Tetragonal MgZnHf4N6I2 from first principles

This crystal was built from MgHf2N3I (P4/mmm; itself a randomly generated crystal) by replacing 50% of the Mg by Zn in an ordered pattern.

Method
Structure relaxed by r2SCAN in our DFT code. Relaxed separately: PBEsol (our DFT code) and the machine-learned potential PET-OMat-S.

Computing times, on virtual CPUs of a shared Intel Xeon (Granite Rapids) server
Method | k-points | One run
r2SCAN (our DFT code) | 8×8×8 | 4.5 min on 2 CPUs
r2SCAN (VASP) | 8×8×8 | not given
PBEsol (our DFT code) | 8×8×8 | 3.6 min on 1 CPU
r2SCAN+SOC (our DFT code) | 8×8×8 | 13 min on 4 CPUs
PET-OMat-S | n/a | under 1 s on 1 CPU
One run is the wall time to compute the 14-atom cell from scratch, at fixed geometry with those k-points, plus any analysis of its bands, orbitals and charges, which differs between methods.

The formation energy's elemental references include the I2 molecule. The k-mesh alone can make changes of about 3% in the density of states, so its trend here is hardly resolved.

Structure
The crystal is tetragonal (I4/mmm). Its primitive cell in extended XYZ format, in Å:
14
Lattice="-3.1696 3.1696 0 -3.1696 -3.1696 0 3.1696 0 10.441" pbc="T T T"
N -1.585 -1.585 2.999
N -1.585 1.585 3.079
N 0 0 5.22
N -3.17 0 5.22
N -1.585 -1.585 7.442
N -1.585 1.585 7.362
Zn -1.585 -1.585 5.22
Mg -1.585 1.585 5.22
I 0 0 0
I -3.17 0 0
Hf 0 0 3.12
Hf -3.17 0 3.12
Hf 0 0 7.321
Hf -3.17 0 7.321

Properties
Formation energy (eV/atom): r2SCAN gives −1.271, PBEsol gives −1.206, PET-OMat-S gives −1.164
Volume per atom (Å³): r2SCAN gives 14.98, PBEsol gives 14.69, PET-OMat-S gives 15.16
Bulk modulus (GPa): PBEsol gives 124, PET-OMat-S gives 112
Shear modulus (GPa): PBEsol gives 62, PET-OMat-S gives 57
Debye temperature from elasticity (K): PBEsol gives 350, PET-OMat-S gives 339

It has no band gap in r2SCAN, and the states at the Fermi level are mainly Hf d and I p.

Stability
At 0 K, PBEsol finds no imaginary vibration at the zone centre.